Relaxed structures: P-3m1 ZrTe2(0001) on Fm-3m MgO(100)

3 cells of ZrTe2(0001) on 5 of MgO(100), with [11-20] along [001]; the film is strained by +4.9% and +1.0% in the plane and −3.0% along its normal. The learned potential PET-MAD placed the film on the substrate, for up to three pairs of terminations. DFT then relaxed up to 6 Å on each side of the interface, with the rest of the substrate held and the rest of the film rigid, and the same atoms of each slab alone.

The interface (45 Mg, 45 O, 12 Te and 6 Zr atoms), relaxed in r2SCAN+rVV10:
108
Lattice="2.9591 2.9591 0 -8.8772 5.9181 0 0 0 43.2" pbc="T T F"
O -1.482 1.479 6.572
O 1.477 1.479 6.572
Mg -2.962 2.959 6.588
Mg -0.003 2.959 6.588
Mg 2.956 2.959 6.588
O -4.441 4.438 6.572
O -1.482 4.438 6.572
Mg -5.921 5.918 6.588
Mg -2.962 5.918 6.588
O -4.441 7.397 6.572
Mg -1.482 1.479 8.677
Mg 1.477 1.479 8.677
O -2.962 2.958 8.695
O -0.003 2.958 8.695
O 2.956 2.958 8.695
Mg -4.441 4.439 8.677
Mg -1.482 4.439 8.677
O -5.921 5.918 8.695
O -2.962 5.918 8.695
Mg -4.441 7.397 8.677
O -1.481 1.479 10.789
O 1.478 1.479 10.789
Mg -2.961 2.959 10.771
Mg -0.002 2.959 10.771
Mg 2.957 2.959 10.771
O -4.44 4.438 10.789
O -1.481 4.438 10.789
Mg -5.92 5.918 10.771
Mg -2.961 5.918 10.771
O -4.44 7.397 10.789
O 0 0 12.871
Mg -1.479 1.479 12.871
Mg 1.48 1.48 12.871
O -2.959 2.959 12.871
O 0 2.959 12.871
Mg -4.439 4.439 12.871
Mg -1.479 4.439 12.871
O -5.918 5.918 12.871
O -2.959 5.918 12.871
Mg -4.439 7.398 12.871
Mg 0 0 14.964
O -1.479 1.479 14.964
O 1.48 1.48 14.964
Mg -2.959 2.959 14.964
Mg 0 2.959 14.964
O -4.439 4.439 14.964
O -1.479 4.439 14.964
Mg -5.918 5.918 14.964
Mg -2.959 5.918 14.964
O -4.439 7.398 14.964
O 0 0 17.056
Mg -1.479 1.479 17.056
Mg 1.48 1.48 17.056
O -2.959 2.959 17.056
O 0 2.959 17.056
Mg -4.439 4.439 17.056
Mg -1.479 4.439 17.056
O -5.918 5.918 17.056
O -2.959 5.918 17.056
Mg -4.439 7.398 17.056
Mg 0 0 19.153
O -1.48 1.48 19.155
O 1.479 1.479 19.153
Mg -2.959 2.96 19.157
Mg -0.001 2.96 19.155
O -4.437 4.438 19.156
O -1.479 4.439 19.157
Mg -5.917 5.917 19.155
Mg -2.958 5.918 19.157
O -4.438 7.397 19.154
O 2.958 2.958 21.247
Mg -1.48 1.48 21.258
Mg 1.479 1.478 21.25
O -2.957 2.959 21.258
O 0 2.96 21.253
Mg -4.436 4.438 21.262
Mg -1.479 4.441 21.263
O -5.918 5.917 21.25
O -2.958 5.919 21.257
Mg -4.438 7.396 21.256
Mg -0.001 2.96 23.34
Mg -5.917 5.915 23.335
Mg -5.918 8.874 23.332
O -1.473 1.472 23.376
Mg -2.958 2.962 23.357
O -4.437 4.443 23.376
O -1.474 4.441 23.38
Mg -2.958 5.919 23.355
O -7.401 7.393 23.358
O -4.446 7.401 23.371
Te 1.833 1.859 26.624
Te -2.134 2.841 26.62
Te -3.096 6.776 26.633
Zr 0.159 3.511 28.331
Zr -7.723 5.492 28.333
Zr -3.779 4.502 28.357
Te -0.515 1.23 30.043
Te -1.491 5.169 30.063
Te -5.443 6.167 30.054
Te 1.777 1.915 33.267
Te -2.169 2.901 33.267
Te -3.155 6.846 33.267
Zr 0.112 3.56 34.976
Zr -3.833 4.547 34.976
Zr -7.779 5.533 34.976
Te -0.556 1.283 36.688
Te -1.542 5.228 36.688
Te -5.488 6.215 36.688

The strained slab of P-3m1 ZrTe2(0001) alone (12 Te and 6 Zr atoms), relaxed in r2SCAN+rVV10:
18
Lattice="2.9591 2.9591 0 -8.8772 5.9181 0 0 0 23.04" pbc="T T F"
Te 1.83 1.85 6.507
Te -2.114 2.835 6.504
Te -3.101 6.78 6.508
Zr 0.174 3.507 8.216
Zr -3.773 4.488 8.214
Zr -7.718 5.478 8.218
Te -0.501 1.224 9.924
Te -1.487 5.17 9.924
Te -5.431 6.154 9.924
Te 1.752 1.946 13.115
Te -2.193 2.932 13.115
Te -3.18 6.878 13.115
Zr 0.088 3.592 14.823
Zr -3.858 4.578 14.823
Zr -7.803 5.564 14.823
Te -0.58 1.314 16.536
Te -1.567 5.26 16.536
Te -5.512 6.246 16.536
